Relaxed structures: Fm-3m Au(111) on R-3m RbLuO2(0001)

8 cells of Au(111) on 6 of RbLuO2(0001), with [10-1] along [1-100]; the film is strained by +0.3% and +0.3% in the plane and −0.4% along its normal. The learned potential PET-MAD placed the film on the substrate, for up to three pairs of terminations. DFT then relaxed up to 6 Å on each side of the interface, with the rest of the substrate held and the rest of the film rigid, and the same atoms of each slab alone.

The interface (Au40Lu18O36Rb18), relaxed in r2SCAN+rVV10:
112
Lattice="-5.0497 -2.9154 0 5.0497 -8.7463 0 0 0 44.8" pbc="T T F"
Rb 1.591 -8.802 6.51
Rb -0.092 -5.886 6.51
Rb -1.775 -2.971 6.51
O 3.313 -9.748 8.389
O 1.63 -6.832 8.389
O -0.053 -3.917 8.389
O 0.036 -9.696 8.469
O -1.648 -6.78 8.469
O -3.331 -3.865 8.469
Lu 3.375 -7.768 9.469
Lu 1.692 -4.853 9.469
Lu 0.008 -1.937 9.469
Lu 1.668 -10.697 9.573
Lu -0.016 -7.782 9.573
Lu -1.699 -4.866 9.573
O 1.698 -8.737 10.697
O 0.015 -5.821 10.697
O 3.34 -5.846 10.661
O -1.668 -2.906 10.697
O 1.657 -2.93 10.661
O -0.026 -0.015 10.661
Rb 0 -9.718 12.747
Rb -1.683 -6.803 12.747
Rb 1.683 -6.803 12.747
Rb -3.366 -3.887 12.747
Rb 0 -3.887 12.747
Rb -1.683 -0.972 12.747
O 0 -7.774 14.858
O 3.366 -7.774 14.858
O -1.683 -4.859 14.858
O 1.683 -4.859 14.858
O -3.366 -1.944 14.858
O 0 -1.944 14.858
Lu 1.683 -8.746 15.969
Lu 0 -5.831 15.969
Lu 3.366 -5.831 15.969
Lu -1.683 -2.915 15.969
Lu 1.683 -2.915 15.969
Lu 0 0 15.969
O 0 -9.718 17.08
O -1.683 -6.803 17.08
O 1.683 -6.803 17.08
O -3.366 -3.887 17.08
O 0 -3.887 17.08
O -1.683 -0.972 17.08
Rb 0 -7.774 19.192
Rb 3.366 -7.774 19.192
Rb -1.683 -4.859 19.192
Rb 1.683 -4.859 19.192
Rb -3.366 -1.944 19.192
Rb 0 -1.944 19.192
O 1.661 -8.759 21.254
O -1.66 -8.733 21.297
O -3.344 -5.816 21.297
O -0.022 -5.843 21.253
O -5.027 -2.902 21.298
O -1.706 -2.927 21.254
Lu 1.688 -6.8 22.357
Lu 0.004 -3.884 22.358
Lu -1.679 -0.969 22.36
Lu -0.013 -9.725 22.474
Lu -1.696 -6.81 22.472
Lu -3.38 -3.895 22.474
O 3.322 -7.799 23.416
O 1.64 -4.884 23.413
O -0.044 -1.969 23.416
O 0.048 -7.746 23.495
O -1.635 -4.831 23.496
O -3.32 -1.916 23.497
Rb 1.769 -8.696 25.466
Rb 0.095 -5.776 25.453
Rb -1.601 -2.863 25.466
Au 0.007 -11.527 28.701
Au 2.535 -10.073 28.746
Au 0.003 -8.611 28.729
Au -2.517 -7.155 28.714
Au 2.534 -7.148 28.73
Au -2.521 -4.245 28.733
Au 0.016 -2.781 28.735
Au 0.005 -5.694 28.79
Au -0.841 -10.06 31.108
Au 1.679 -8.592 31.114
Au -0.849 -7.145 31.121
Au -3.367 -5.683 31.115
Au 1.688 -5.679 31.121
Au -0.851 -4.211 31.123
Au -3.376 -2.764 31.111
Au -0.842 -1.301 31.111
Au 0.836 -10.05 33.46
Au -1.689 -8.592 33.46
Au 3.361 -8.592 33.46
Au 0.836 -7.134 33.46
Au -1.689 -5.677 33.46
Au -4.214 -4.219 33.46
Au 0.836 -4.219 33.46
Au -1.689 -2.761 33.46
Au -0.004 -11.512 35.82
Au 2.521 -10.054 35.82
Au -0.004 -8.597 35.82
Au -2.529 -7.139 35.82
Au 2.521 -7.139 35.82
Au -0.004 -5.681 35.82
Au -2.529 -4.224 35.82
Au -0.004 -2.766 35.82
Au -0.844 -10.054 38.235
Au 1.681 -8.596 38.235
Au -0.844 -7.138 38.235
Au -3.369 -5.681 38.235
Au 1.681 -5.681 38.235
Au -0.844 -4.223 38.235
Au -3.369 -2.765 38.235
Au -0.844 -1.307 38.235

The strained slab of Fm-3m Au(111) alone (Au40), relaxed in r2SCAN+rVV10:
40
Lattice="-5.0497 -2.9154 0 5.0497 -8.7463 0 0 0 23.04" pbc="T T F"
Au -0.001 -11.516 6.83
Au 2.524 -10.059 6.83
Au -0.001 -8.602 6.83
Au -2.526 -7.143 6.83
Au 2.524 -7.143 6.83
Au -0.001 -5.686 6.831
Au -2.526 -4.228 6.83
Au -0.001 -2.77 6.83
Au -0.846 -10.056 9.189
Au 1.678 -8.597 9.189
Au -0.846 -7.14 9.189
Au -3.371 -5.682 9.189
Au 1.678 -5.682 9.189
Au -0.847 -4.224 9.189
Au -3.371 -2.766 9.189
Au -0.846 -1.309 9.189
Au 0.841 -10.064 11.528
Au -1.684 -8.606 11.528
Au 3.366 -8.606 11.528
Au 0.841 -7.148 11.528
Au -1.684 -5.691 11.528
Au -4.208 -4.233 11.528
Au 0.841 -4.233 11.528
Au -1.684 -2.775 11.528
Au 0.001 -11.526 13.887
Au 2.526 -10.068 13.887
Au 0.001 -8.611 13.887
Au -2.524 -7.153 13.887
Au 2.526 -7.153 13.887
Au 0.001 -5.695 13.887
Au -2.524 -4.238 13.887
Au 0.001 -2.78 13.887
Au -0.839 -10.068 16.303
Au 1.686 -8.61 16.303
Au -0.839 -7.152 16.303
Au -3.364 -5.695 16.303
Au 1.686 -5.695 16.303
Au -0.839 -4.237 16.303
Au -3.364 -2.779 16.303
Au -0.839 -1.321 16.303
